Relaxed point defects in Ag2CuSbSe4 (I-42m)

Each is one defect in a periodic cell, named by the atoms that it adds and removes. Nearby atoms may have rearranged, and its site needn't be the most stable one. Unless it was free, the lattice is the bulk crystal's, which may come from another functional.

One Se vacancy (Ag12Cu6Sb6Se23), relaxed in r2SCAN+rVV10:
47
Lattice="8.5634 2.8545 6.2143 2.8545 8.5634 -6.2143 -5.7089 0 12.4287" pbc="T T T"
Se 2.771 8.61 -4.252
Ag 2.566 6.27 -3.06
Ag 5.182 8.723 -3.148
Se 1.486 4.456 -1.469
Se 6.885 9.907 -1.499
Se 4.285 7.11 -1.137
Cu 0.07 5.639 0.1
Cu 5.736 5.661 0.085
Sb 8.611 8.717 0.091
Sb 2.657 2.771 0.194
Sb 2.796 8.589 0.315
Se 7.065 7.126 1.442
Se 4.319 4.293 1.467
Se 1.288 7.019 1.678
Ag 0.217 2.395 3.205
Ag 2.869 5.571 3.222
Ag 8.526 5.886 3.218
Ag 5.708 8.454 3.262
Ag 0.016 8.699 3.282
Se 7.091 4.15 4.596
Se -1.597 7.101 4.633
Se 7.313 9.877 4.809
Se 1.47 4.068 4.868
Se 4.17 7.119 4.942
Se -1.542 1.551 5.146
Sb -0.129 5.679 6.214
Cu 2.868 2.729 6.343
Sb 5.745 5.579 6.281
Cu 2.755 8.557 6.346
Se 7.419 6.936 7.732
Se 1.236 7.274 7.738
Se 4.324 9.785 7.71
Se 4.354 3.996 7.789
Se -1.797 4.492 7.811
Se 1.463 1.545 7.929
Ag 2.751 5.623 9.134
Ag -0.234 3.049 9.305
Ag 5.721 8.148 9.318
Ag 6.115 2.674 9.432
Se 1.335 4.352 11.013
Se 4.121 6.969 11.005
Se -1.357 1.492 11.116
Sb 2.872 2.813 12.447
Cu 5.51 5.833 12.633
Se 4.234 4.34 14.007
Ag -0.152 2.592 15.452
Cu 2.761 2.805 18.312

One Ag vacancy (Ag11Cu6Sb6Se24), relaxed in r2SCAN+rVV10:
47
Lattice="8.5634 2.8545 6.2143 2.8545 8.5634 -6.2143 -5.7089 0 12.4287" pbc="T T T"
Ag 2.842 5.76 -3.138
Se 4.365 7.083 -1.455
Se 6.997 10.008 -1.479
Se 1.385 4.365 -1.431
Sb 2.835 2.838 0.044
Sb 2.796 8.555 -0.034
Cu 0.056 0.099 0.121
Se 7.125 7.043 1.435
Se 4.339 4.379 1.458
Se 1.361 7.013 1.463
Se 9.999 10.132 1.473
Se 1.235 1.603 1.578
Ag 5.72 8.553 3.048
Ag 5.657 2.863 3.146
Ag -0.011 8.533 3.103
Ag 2.811 5.623 3.235
Se -1.292 1.593 4.638
Se 1.249 4.106 4.642
Se 7.201 4.214 4.789
Se 4.22 7.224 4.765
Se -1.521 7.252 4.837
Se 7.212 9.871 4.786
Cu -2.758 2.8 6.107
Cu 2.751 2.91 6.093
Sb 0.029 5.702 6.193
Sb 5.716 5.73 6.242
Cu 8.495 8.466 6.296
Cu 2.862 8.56 6.255
Se 1.471 1.481 7.617
Se -1.503 4.232 7.642
Se 4.168 4.175 7.599
Se 1.524 7.172 7.699
Se 4.231 9.94 7.699
Se 7.31 6.979 7.771
Ag -0.115 8.58 9.171
Ag 5.88 8.577 9.227
Ag -0.029 2.824 9.301
Ag 5.667 2.971 9.434
Ag 2.944 5.676 9.375
Se -1.366 1.34 11.008
Se 1.357 4.325 10.975
Se 4.431 7.126 10.953
Sb 2.873 2.844 12.431
Cu 0.006 5.715 12.424
Sb 2.876 8.588 12.403
Se 4.408 4.369 13.826
Ag 2.913 5.675 15.559
